Relaxed structures: ScAu3O6

The amount of P in ScAu3O6 was varied, by putting it in place of one O atom (site 2 of 3) in cells of 30, 20 and 10 atoms. In each cell the atoms and the lattice relaxed.

P substituting for O (site 2 of 3) in ScAu3O6 (P-1), 5.56% P, spin-polarized, relaxed in r2SCAN:
30
Lattice="4.2995 -5.8098 -0.1555 -4.3372 -2.1709 -5.3476 4.4159 3.6943 -5.5739" pbc="T T T"
Au 2.21 -1.423 -10.948
O 0.905 -0.195 -10.088
O 2.808 -4.761 -9.263
O 2.941 -1.754 -9.137
Sc 4.377 -0.309 -8.344
Au 1.973 -3.22 -8.167
Sc 0.132 -0.332 -8.165
O 5.474 -1.877 -7.447
O 1.412 1.122 -7.348
O 1.054 -4.666 -7.205
O 1.004 -1.857 -7.144
O 3.417 -0.638 -6.645
O -0.902 -0.451 -6.285
Au 2.072 -5.025 -5.558
Au 4.545 -2.052 -5.647
Au 2.426 0.786 -5.628
Au -0.054 -2.111 -5.455
Au -4.245 -2.232 -5.378
O 0.821 -3.759 -4.678
P 5.846 -3.471 -4.478
O 3.458 -2.36 -3.908
O 2.983 -5.338 -3.833
O 3.26 0.386 -3.829
O -1.026 -2.371 -3.726
Au 2.264 -1.074 -2.901
Sc 4.026 -3.982 -2.67
Au -2.148 -1.067 -2.736
O 1.017 0.207 -2.01
O 1.494 -2.675 -1.939
O 3.493 -4.156 -0.787

P substituting for O (site 2 of 3) in ScAu3O6 (P-1), 5.56% P, spin-polarized, relaxed in PBEsol:
30
Lattice="4.2592 -5.7858 -0.1639 -4.3078 -2.1785 -5.3309 4.3965 3.6868 -5.5568" pbc="T T T"
Au 2.211 -1.442 -10.915
O 0.879 -0.241 -10.077
O 2.794 -4.743 -9.241
O 2.916 -1.741 -9.094
Au 1.953 -3.218 -8.149
Sc 0.141 -0.334 -8.144
O 5.472 -1.846 -7.417
O 1.394 1.128 -7.327
O 1.026 -4.662 -7.201
O 1.009 -1.847 -7.114
O 3.404 -0.612 -6.635
O -0.903 -0.465 -6.282
Au 2.048 -5.017 -5.56
Au 4.519 -2.025 -5.634
Au 2.402 0.793 -5.612
Au -0.062 -2.112 -5.448
O 0.817 -3.748 -4.671
P 5.783 -3.459 -4.447
O 3.443 -2.342 -3.908
O 2.969 -5.331 -3.844
O 3.215 0.408 -3.808
O -1.042 -2.385 -3.731
Au 2.247 -1.067 -2.897
Sc -0.039 -3.998 -2.776
Sc 3.954 -3.966 -2.655
Au -2.132 -1.069 -2.731
O 1.548 -2.712 -1.961
O 0.989 0.194 -2.004
O 3.538 -4.112 -0.74
Au 0.071 -0.091 -0.03

P substituting for O (site 2 of 3) in ScAu3O6 (P-1), 5.56% P, spin-polarized, relaxed in HSE06 (doubtful):
30
Lattice="4.3373 -5.782 -0.1248 -4.416 -2.162 -5.3652 4.4081 3.67 -5.5171" pbc="T T T"
O 0.848 -0.165 -10.05
O 2.766 -4.721 -9.237
O 2.844 -1.733 -9.102
Sc 4.342 -0.322 -8.276
Au 1.928 -3.218 -8.137
Sc 0.075 -0.345 -8.139
O 5.397 -1.924 -7.406
O 1.406 1.082 -7.312
O 1.084 -4.688 -7.169
O 0.912 -1.889 -7.142
O 3.379 -0.682 -6.581
O -0.945 -0.46 -6.24
Au 4.545 -2.049 -5.587
Au 2.412 0.768 -5.595
Au 2.067 -5.001 -5.509
Au 6.537 0.752 -5.541
Au -0.081 -2.102 -5.427
O 0.805 -3.736 -4.664
P 5.886 -3.443 -4.427
O 2.945 -5.285 -3.773
O 3.522 -2.319 -3.82
O 3.218 0.411 -3.788
O -1.005 -2.326 -3.69
Au 2.264 -1.071 -2.87
Au -2.184 -1.063 -2.735
Sc 4.083 -3.978 -2.634
O 0.997 0.185 -2.01
O 1.468 -2.64 -1.908
O 3.441 -4.156 -0.794
Au 0.066 -0.052 -0.054

P substituting for O (site 2 of 3) in ScAu3O6 (P-1), 8.33% P, spin-polarized, relaxed in r2SCAN:
20
Lattice="-0.0856 3.6792 -5.5128 4.3862 -2.1399 -5.5586 -4.3828 -5.713 0.0746" pbc="T T T"
O 2.789 1.125 -9.321
Sc 0.02 -5.963 -8.175
O 0.967 -1.984 -7.438
O 0.978 1.197 -7.185
O -1.163 -0.897 -6.42
O 3.341 -0.281 -6.441
Au 4.259 -1.996 -5.573
Au -1.996 0.744 -5.556
Au 0.22 -2.116 -5.539
Au 1.986 0.881 -5.507
O -3.622 -3.506 -4.524
P 1.6 -3.459 -4.381
O -1.499 -5.289 -3.699
O -0.794 -2.321 -3.732
O -1.166 0.442 -3.75
Au -2.058 -1.049 -2.798
Au 1.935 -1.035 -2.742
Sc -0.26 -4.023 -2.582
O -3.496 -5.397 -1.761
O -2.778 -2.638 -1.846

P substituting for O (site 2 of 3) in ScAu3O6 (P-1), 8.33% P, spin-polarized, relaxed in PBEsol (doubtful):
20
Lattice="-0.0924 3.6418 -5.4549 4.3645 -2.1655 -5.5262 -4.3799 -5.7099 0.0317" pbc="T T T"
O 2.817 1.103 -9.304
O 0.943 -2.018 -7.407
O 0.972 1.117 -7.149
O -1.199 -0.935 -6.378
O 3.308 -0.353 -6.392
Au 4.191 -2.065 -5.553
Au 0.206 -2.128 -5.51
Au -2.008 0.713 -5.52
Au 1.971 0.833 -5.468
O -3.619 -3.535 -4.54
P 1.6 -3.462 -4.365
O -1.503 -5.269 -3.704
O -0.798 -2.329 -3.711
O -1.169 0.436 -3.717
Au -2.064 -1.058 -2.784
Au 1.94 -1.041 -2.729
Sc -0.262 -4.025 -2.583
Sc -4.351 -3.856 -2.623
O -2.801 -2.646 -1.852
O -3.509 -5.419 -1.73

P substituting for O (site 2 of 3) in ScAu3O6 (P-1), 16.7% P, relaxed in r2SCAN:
10
Lattice="-4.6821 0.2055 0.8492 0.2759 -5.8517 -0.1017 -1.0067 2.2009 5.8019" pbc="T T T"
Au -2.09 -3.038 0.49
Au -4.598 0.137 0.836
P -3.215 -1.421 1.69
O -1.916 -0.695 2.188
O -1.423 -3.529 2.354
O -3.874 -2.189 2.823
Sc -0.67 -1.832 3.361
Au -2.871 1.179 3.589
O -4.001 -0.116 4.639
O -1.676 -2.071 5.078

P substituting for O (site 2 of 3) in ScAu3O6 (P-1), 16.7% P, relaxed in PBEsol:
10
Lattice="-4.6831 0.211 0.8631 0.287 -5.7938 -0.0944 -1.0381 2.1733 5.7459" pbc="T T T"
Au -2.087 -3.003 0.474
Au -4.621 0.148 0.877
P -3.229 -1.418 1.696
O -1.914 -0.681 2.182
O -1.418 -3.501 2.318
O -3.862 -2.199 2.851
Sc -0.677 -1.826 3.342
Au -2.886 1.168 3.536
O -4.031 -0.084 4.59
O -1.695 -2.033 5.056

P substituting for O (site 2 of 3) in ScAu3O6 (P-1), 16.7% P, relaxed in HSE06 (doubtful):
10
Lattice="-4.6738 0.2156 0.883 0.2911 -5.9275 -0.071 -1.0572 2.1997 5.771" pbc="T T T"
Au -2.066 -3.078 0.54
P -3.24 -1.465 1.697
O -1.959 -0.73 2.199
O -1.457 -3.563 2.422
O -3.935 -2.207 2.812
Sc -0.695 -1.849 3.355
Au -2.859 1.167 3.608
O -3.973 -0.146 4.648
O -1.651 -2.108 5.093
Au -5.655 2.345 6.611
